Relaxed point defects in ZnGeN2 (I-42d)

Each is one defect in a periodic cell, named by the atoms that it adds and removes. Nearby atoms may have rearranged, and its site needn't be the most stable one. Unless it was free, the lattice is the bulk crystal's, which may come from another functional.

Te in place of one N atom (Ge20N39TeZn20, charge -1), loosely relaxed in r2SCAN:
80
Lattice="-4.5519 0 8.7422 -9.1038 4.5519 0 -6.8278 -6.8278 -4.3711" pbc="T T T"
Te -5.609 -5.531 -3.437
N -12.58 -3.517 -3.243
Ge -9.156 -2.23 -2.16
Zn -11.417 -0.031 -2.154
Zn -11.31 -4.599 -2.132
Ge -13.525 -2.496 -2.002
Zn -7.094 -4.349 -1.884
N -10.232 -3.282 -1.052
N -7.985 -1.227 -1.09
N -10.249 1.25 -1.071
N -8.021 -5.882 -1.009
N -14.808 -3.404 -1.009
N -5.69 -3.215 -1.036
N -12.466 -1.335 -1.018
N -3.438 -1.251 -1.036
Ge -15.931 -2.322 0.032
Ge -6.827 -2.201 0.013
Zn -13.659 -0.02 -0.044
Zn -9.105 0.029 0.023
Zn -4.548 0.024 0.031
Ge -11.434 2.218 0.001
Ge -6.829 2.262 0.004
Zn -9.14 -4.569 0.063
Ge -11.344 -2.304 0.082
N -7.798 -3.42 0.996
N -14.891 -1.159 1.04
N -10.396 -5.706 1.136
N -12.424 -3.443 1.08
N -10.354 -1.116 1.108
N -5.825 -1.093 1.127
N -12.419 1.09 1.093
N -3.253 1.119 1.123
N -7.833 1.156 1.107
N -10.434 3.327 1.119
Zn -9.035 -2.234 2.144
Ge -15.887 0.007 2.129
Ge -11.432 -4.557 2.2
Zn -18.206 -2.287 2.218
Zn -13.674 -2.303 2.184
Zn -4.544 -2.271 2.175
Ge -11.406 -0.029 2.199
Ge -2.274 -0.036 2.207
Ge -6.816 0.052 2.214
Zn -9.127 2.242 2.204
N -12.627 -5.578 3.22
N -10.371 -3.434 3.174
N -16.974 -1.085 3.176
N -14.733 0.999 3.237
N -14.81 -3.561 3.292
N -12.538 -1.045 3.277
N -3.423 -1.025 3.291
N -7.954 -0.927 3.282
N -10.284 0.986 3.286
N -5.661 1.01 3.318
Ge -8.63 -3.968 3.88
Zn -6.797 -2.248 4.325
Ge -13.667 -0.026 4.348
Ge -13.674 -4.556 4.383
Zn -15.957 -2.281 4.373
Zn -11.41 -2.294 4.39
Ge -9.136 -0.006 4.372
Ge -4.538 -0.017 4.4
Zn -6.839 2.189 4.447
Zn -11.395 2.257 4.382
N -12.658 1.094 5.446
N -12.731 -3.372 5.493
N -10.122 -1.154 5.47
N -5.546 -1.155 5.472
N -14.7 -1.121 5.467
N -8.144 1.098 5.492
N -10.123 3.372 5.473
N -7.988 -3.323 5.602
Zn -6.887 -0.057 6.528
Ge -13.673 2.203 6.532
Ge -9.096 -2.262 6.584
Zn -11.377 -0.002 6.55
Ge -9.117 2.259 6.578
N -12.526 3.205 7.604
N -10.25 1.252 7.662
Zn -4.827 -0.248 8.504

Te in place of one N atom (Ge38N75TeZn38, charge +1), relaxed in r2SCAN:
152
Lattice="-2.2759 11.3797 -4.3711 9.1038 0 8.7422 9.1038 4.5519 -8.7422" pbc="T T T"
Zn 6.825 13.647 -10.936
N 5.693 12.382 -9.855
N 7.961 10.391 -9.842
N 7.977 14.809 -9.725
Zn 4.576 13.661 -8.778
Zn 9.095 9.128 -8.75
Ge 6.817 11.387 -8.748
Zn 9.126 13.568 -8.635
Te 10.122 5.699 -7.652
N 7.771 8.047 -7.654
N 5.782 10.281 -7.657
N 3.325 12.521 -7.697
N 10.373 10.238 -7.649
N 7.817 12.476 -7.609
N 10.396 14.783 -7.626
Ge 6.821 4.545 -6.564
Zn 4.562 6.845 -6.572
Ge 11.378 9.12 -6.551
Ge 6.774 9.175 -6.549
Zn 4.541 11.404 -6.545
Zn 9.107 11.362 -6.536
Ge 6.825 13.64 -6.537
Ge 11.385 13.633 -6.544
Zn 8.771 7.117 -6.213
N 5.69 3.544 -5.48
N 5.682 8.12 -5.461
N 3.407 10.123 -5.463
N 12.518 10.112 -5.462
N 10.241 12.64 -5.457
N 12.519 14.646 -5.462
N 7.905 5.518 -5.38
N 12.585 5.525 -5.392
N 10.247 8.164 -5.396
N 7.95 10.128 -5.442
N 5.684 12.651 -5.443
Ge 4.567 4.568 -4.398
Zn 2.292 6.85 -4.409
Zn 11.384 6.823 -4.367
Ge 0.008 9.084 -4.384
Ge 4.545 9.122 -4.368
Ge 13.658 9.105 -4.377
Zn 2.278 11.402 -4.37
Zn 11.367 11.362 -4.369
Ge 13.614 13.594 -4.376
Ge 9.11 13.658 -4.367
Ge 9.11 4.526 -4.335
Zn 6.781 6.857 -4.315
Ge 9.097 9.171 -4.315
Zn 6.822 11.401 -4.342
N 3.572 3.436 -3.304
N 8.1 3.389 -3.267
N 0.999 5.747 -3.323
N 5.557 5.683 -3.27
N 10.12 5.686 -3.283
N 14.689 5.715 -3.259
N -1.007 7.977 -3.284
N 3.566 7.954 -3.292
N 8.104 7.978 -3.27
N 12.655 7.964 -3.289
N 1.084 10.163 -3.274
N 5.554 10.248 -3.268
N 14.66 10.245 -3.29
N 3.542 12.523 -3.27
N 8.1 12.536 -3.266
N 12.622 12.483 -3.273
N 14.607 14.733 -3.284
N 10.109 10.276 -3.235
Ge 4.633 2.303 -2.263
Zn 2.305 4.648 -2.291
Zn 11.391 4.549 -2.178
Zn 6.848 4.551 -2.201
Ge 0 6.842 -2.189
Ge 4.564 6.832 -2.19
Ge 9.119 6.83 -2.192
Ge 13.66 6.844 -2.182
Zn 2.341 9.041 -2.158
Zn 6.83 9.12 -2.171
Zn 11.389 9.103 -2.192
Zn 15.931 9.121 -2.197
Ge 4.554 11.385 -2.175
Ge 9.101 11.414 -2.159
Ge 13.654 11.369 -2.189
Zn 11.38 13.655 -2.185
Ge 0.195 11.123 -1.958
N 3.49 1.311 -1.178
N 1.149 3.409 -1.209
N 17.016 5.885 -1.173
N 5.712 3.292 -1.104
N 10.249 3.274 -1.096
N 3.425 5.832 -1.102
N 7.987 5.809 -1.116
N 12.53 5.828 -1.095
N 1.144 7.823 -1.078
N 5.704 7.828 -1.099
N 10.256 7.833 -1.103
N 14.785 7.864 -1.096
N 3.435 10.363 -1.075
N 7.968 10.389 -1.084
N 12.514 10.373 -1.103
N 5.69 12.392 -1.086
N 10.244 12.408 -1.077
Ge 2.474 2.539 -0.24
Ge 6.828 2.283 0.009
Zn 9.116 4.546 -0.005
Zn 4.624 4.612 -0.026
Zn 13.664 4.554 -0.003
Ge 2.285 6.816 0.003
Ge 6.856 6.817 -0.032
Ge 11.388 6.83 -0.004
Ge 15.916 6.861 -0.009
Zn 4.568 9.082 0.004
Zn 9.127 9.116 -0.021
Zn 13.644 9.117 -0.006
Ge 6.827 11.386 0.005
Ge 11.39 11.387 -0.014
Ge 2.344 11.363 0.065
N 7.864 7.945 1.046
N 7.837 3.42 1.094
N 12.398 3.416 1.087
N 3.356 3.496 1.082
N 5.854 5.711 1.086
N 10.386 5.686 1.081
N 14.946 5.7 1.084
N 3.287 7.953 1.095
N 12.388 7.974 1.086
N 5.832 10.232 1.097
N 10.386 10.258 1.084
Ge 6.839 9.038 2.133
Zn 4.55 2.269 2.188
Zn 9.104 2.291 2.195
Ge 6.834 4.559 2.182
Ge 11.392 4.556 2.176
Zn 4.557 6.81 2.174
Zn 9.12 6.824 2.166
Ge 11.385 9.116 2.174
Zn 4.524 11.363 2.154
Zn 9.113 11.396 2.171
N 7.984 10.052 3.208
N 5.687 3.554 3.266
N 10.25 3.566 3.277
N 7.966 5.574 3.262
N 12.533 5.57 3.257
N 5.689 8.082 3.265
N 10.247 8.105 3.252
Zn 6.509 11.104 4.016
Zn 6.833 2.298 4.361
Zn 11.383 2.297 4.375
Ge 9.108 4.583 4.351
Zn 6.829 6.826 4.366
N 8.095 3.451 5.437
N 10.109 1.15 5.465
Ge 9.105 2.319 6.513

Te in place of one N atom (Ge20N39TeZn20, charge +1), loosely relaxed in HSE06:
80
Lattice="-4.5519 0 8.7422 -9.1038 4.5519 0 -6.8278 -6.8278 -4.3711" pbc="T T T"
N -12.58 -3.497 -3.267
Te -14.899 -1.137 -3.282
Zn -11.295 -4.604 -2.154
Ge -9.147 -2.209 -2.183
Zn -11.402 -0.002 -2.202
Ge -13.47 -2.54 -1.963
Zn -7.155 -4.266 -1.845
N -10.209 -3.264 -1.07
N -5.678 -3.199 -1.052
N -3.421 -1.292 -1.092
N -7.971 -1.244 -1.096
N -10.256 1.268 -1.106
N -8.012 -5.878 -1.014
N -14.782 -3.397 -0.987
N -12.45 -1.319 -1.045
Ge -15.926 -2.317 0.028
Ge -6.807 -2.181 0.023
Zn -13.652 -0.018 -0.042
Zn -9.095 0.04 0
Zn -4.528 0.01 0.003
Ge -11.432 2.214 -0.007
Ge -6.817 2.247 0.002
Zn -9.123 -4.547 0.074
Ge -11.311 -2.274 0.058
N -14.898 -1.156 1.044
N -10.377 -5.697 1.127
N -12.353 -3.406 1.097
N -7.78 -3.381 1.064
N -10.356 -1.09 1.095
N -5.81 -1.086 1.123
N -12.411 1.099 1.088
N -3.227 1.124 1.092
N -7.814 1.151 1.11
N -10.444 3.336 1.098
Zn -9.044 -2.18 2.119
Ge -15.848 0.022 2.104
Ge -11.37 -4.537 2.178
Zn -18.199 -2.286 2.196
Zn -13.652 -2.29 2.178
Zn -4.534 -2.263 2.181
Ge -11.391 -0.003 2.19
Ge -6.803 0.043 2.211
Ge -2.272 -0.025 2.194
Zn -9.113 2.257 2.19
N -12.573 -5.512 3.212
N -10.218 -3.442 3.168
N -16.992 -0.957 3.187
N -14.809 -3.553 3.274
N -12.527 -1.01 3.262
N -7.94 -0.961 3.282
N -3.409 -1.004 3.287
N -14.775 1.009 3.252
N -10.258 0.99 3.277
N -5.657 1.006 3.315
Ge -8.906 -4.307 4.134
Zn -6.757 -2.214 4.34
Ge -13.661 -0.012 4.339
Ge -13.668 -4.534 4.367
Zn -15.938 -2.265 4.36
Zn -11.387 -2.269 4.362
Ge -9.119 0 4.359
Ge -4.522 -0.005 4.391
Zn -11.375 2.269 4.376
Zn -6.801 2.197 4.48
N -8.041 -3.331 5.436
N -14.687 -1.106 5.446
N -10.109 -1.142 5.444
N -12.656 1.1 5.427
N -12.723 -3.346 5.458
N -5.516 -1.133 5.484
N -8.142 1.106 5.483
N -10.104 3.397 5.486
Ge -9.11 -2.252 6.537
Zn -11.372 0.002 6.54
Zn -6.874 -0.028 6.517
Ge -13.649 2.204 6.515
Ge -9.112 2.261 6.569
N -12.505 3.195 7.6
N -10.238 1.261 7.654
Zn -4.874 -0.296 8.406

Te in place of one N atom (Ge20N39TeZn20, atomic moments summing to 0.6 μB), loosely relaxed in HSE06:
80
Lattice="-4.5519 0 8.7422 -9.1038 4.5519 0 -6.8278 -6.8278 -4.3711" pbc="T T T"
N -12.579 -3.508 -3.273
Te -14.87 -1.144 -3.274
Ge -9.154 -2.217 -2.173
Zn -11.411 -0.008 -2.191
Zn -11.303 -4.607 -2.145
Ge -13.454 -2.572 -1.939
Zn -7.159 -4.278 -1.849
N -10.219 -3.268 -1.062
N -3.43 -1.291 -1.082
N -7.981 -1.243 -1.09
N -10.263 1.259 -1.098
N -8.022 -5.881 -1.009
N -14.798 -3.406 -0.982
N -5.689 -3.206 -1.047
N -12.457 -1.315 -1.033
Ge -15.939 -2.325 0.031
Ge -6.821 -2.19 0.023
Zn -13.661 -0.018 -0.039
Zn -9.104 0.036 0.008
Zn -4.536 0.005 0.012
Ge -11.439 2.21 -0.004
Ge -6.822 2.245 -0.002
Zn -9.13 -4.551 0.076
Ge -11.323 -2.28 0.064
N -14.909 -1.161 1.047
N -10.388 -5.701 1.135
N -12.365 -3.411 1.106
N -7.792 -3.386 1.071
N -10.364 -1.098 1.105
N -5.821 -1.094 1.127
N -12.418 1.096 1.098
N -3.233 1.12 1.101
N -7.82 1.15 1.112
N -10.452 3.328 1.106
Zn -9.053 -2.191 2.132
Ge -15.86 0.017 2.11
Ge -11.383 -4.541 2.191
Zn -18.208 -2.292 2.207
Zn -13.662 -2.295 2.184
Zn -4.544 -2.267 2.187
Ge -11.4 -0.009 2.198
Ge -6.811 0.04 2.215
Ge -2.277 -0.033 2.203
Zn -9.122 2.252 2.197
N -12.581 -5.524 3.222
N -10.236 -3.445 3.179
N -16.998 -0.972 3.188
N -14.814 -3.559 3.278
N -12.536 -1.016 3.269
N -7.949 -0.963 3.286
N -3.418 -1.01 3.294
N -14.78 1.001 3.255
N -10.266 0.983 3.285
N -5.665 1 3.32
Ge -8.893 -4.288 4.123
Zn -6.768 -2.221 4.338
Ge -13.67 -0.018 4.345
Ge -13.672 -4.539 4.371
Zn -15.948 -2.273 4.36
Zn -11.398 -2.275 4.368
Ge -9.126 -0.005 4.367
Ge -4.531 -0.01 4.396
Zn -11.384 2.263 4.381
Zn -6.809 2.194 4.483
N -12.666 1.096 5.433
N -12.731 -3.35 5.463
N -8.04 -3.331 5.451
N -10.114 -1.151 5.451
N -14.696 -1.115 5.452
N -5.527 -1.142 5.483
N -8.147 1.1 5.491
N -10.116 3.389 5.493
Zn -11.379 -0.005 6.545
Zn -6.877 -0.036 6.528
Ge -13.661 2.202 6.523
Ge -9.113 -2.26 6.55
Ge -9.121 2.256 6.577
N -12.515 3.192 7.603
N -10.244 1.247 7.657
Zn -4.878 -0.296 8.424

Te in place of one N atom (Ge20N39TeZn20, charge -1), loosely relaxed in HSE06:
80
Lattice="-4.5519 0 8.7422 -9.1038 4.5519 0 -6.8278 -6.8278 -4.3711" pbc="T T T"
Te -5.603 -5.52 -3.439
N -12.601 -3.515 -3.242
Ge -9.157 -2.233 -2.161
Zn -11.413 -0.032 -2.156
Zn -11.319 -4.596 -2.135
Ge -13.536 -2.485 -2.009
Zn -7.094 -4.35 -1.883
N -10.231 -3.275 -1.052
N -7.985 -1.243 -1.091
N -10.247 1.266 -1.074
N -8.018 -5.894 -1.014
N -14.803 -3.39 -1.008
N -5.687 -3.202 -1.039
N -12.467 -1.348 -1.02
N -3.439 -1.262 -1.036
Ge -15.929 -2.32 0.032
Ge -6.827 -2.205 0.012
Zn -13.661 -0.023 -0.044
Zn -9.111 0.02 0.018
Zn -4.55 0.017 0.036
Ge -11.433 2.218 -0.001
Ge -6.833 2.261 0.006
Zn -9.141 -4.574 0.067
Ge -11.345 -2.306 0.081
N -7.786 -3.426 0.991
N -14.897 -1.162 1.041
N -10.41 -5.708 1.132
N -12.408 -3.446 1.085
N -10.368 -1.12 1.107
N -5.838 -1.1 1.131
N -12.407 1.09 1.091
N -3.247 1.123 1.123
N -7.831 1.154 1.102
N -10.449 3.33 1.117
Zn -9.029 -2.233 2.141
Ge -15.885 0.007 2.128
Ge -11.428 -4.563 2.203
Zn -18.214 -2.286 2.22
Zn -13.667 -2.298 2.185
Zn -4.54 -2.274 2.179
Ge -11.403 -0.028 2.197
Ge -2.277 -0.033 2.205
Ge -6.819 0.053 2.208
Zn -9.127 2.25 2.2
N -12.621 -5.57 3.228
N -10.37 -3.457 3.183
N -16.974 -1.077 3.174
N -14.728 0.984 3.237
N -14.809 -3.571 3.292
N -12.528 -1.031 3.282
N -3.422 -1.01 3.293
N -7.954 -0.904 3.283
N -10.284 0.983 3.285
N -5.666 0.998 3.315
Ge -8.616 -3.959 3.867
Zn -6.799 -2.249 4.322
Ge -13.673 -4.557 4.383
Zn -15.961 -2.279 4.374
Zn -11.404 -2.3 4.393
Ge -13.664 -0.029 4.351
Ge -9.137 -0.001 4.372
Ge -4.543 -0.015 4.398
Zn -11.397 2.26 4.384
Zn -6.837 2.191 4.453
N -12.667 1.092 5.447
N -12.741 -3.377 5.494
N -10.107 -1.151 5.47
N -5.538 -1.15 5.474
N -14.687 -1.123 5.468
N -8.157 1.102 5.495
N -10.113 3.378 5.475
N -8 -3.334 5.603
Zn -6.889 -0.056 6.53
Ge -13.673 2.206 6.526
Ge -9.092 -2.265 6.579
Zn -11.378 -0.006 6.551
Ge -9.12 2.262 6.58
N -12.529 3.192 7.606
N -10.249 1.263 7.667
Zn -4.816 -0.246 8.519
